Relaxed surfaces of Si2Cl2S3 (C2/m)

Miller indices refer to the conventional cell with roughly a = 6.0 Å, b = 10.5 Å, c = 11.8 Å, beta = 99.9°. A slab's termination, or an adsorbate's site, needn't be the most stable one. Unless it was free, the lattice is the bulk crystal's, which may come from another functional.

A (001) slab (4 Cl, 6 S and 4 Si atoms), relaxed in r2SCAN+rVV10:
14
Lattice="6.0074 0 0 3.0236 5.191 0 0 0 22.3194" pbc="T T F"
S 4.039 3.424 6.845
S 3.921 0.022 6.859
S 7.038 1.814 6.859
Si 2.998 1.76 7.677
Si 6.001 3.486 7.677
Cl 3.003 1.774 9.707
Cl 5.987 3.489 9.707
Cl 1.853 0.23 12.612
Cl 7.9 3.706 12.612
Si 1.858 0.243 14.642
Si 7.886 3.708 14.642
S 3.825 0.19 15.461
S 6.942 1.981 15.461
S 3.84 3.771 15.474

A (001) slab (4 Cl, 6 S and 4 Si atoms), relaxed in r2SCAN+rVV10:
14
Lattice="6.0074 0 0 3.0236 5.191 0 0 0 22.8301" pbc="T T F"
Cl 1.849 0.232 6.86
Cl 7.9 3.711 6.86
Si 1.854 0.246 8.889
Si 7.885 3.713 8.889
S 3.828 0.203 9.699
S 6.929 1.986 9.699
S 3.843 3.766 9.718
S 5.869 0.241 13.112
S 2.783 2.021 13.131
S 5.884 3.803 13.131
Si 1.827 0.294 13.941
Si 7.857 3.76 13.941
Cl 1.812 0.296 15.97
Cl 7.863 3.775 15.97
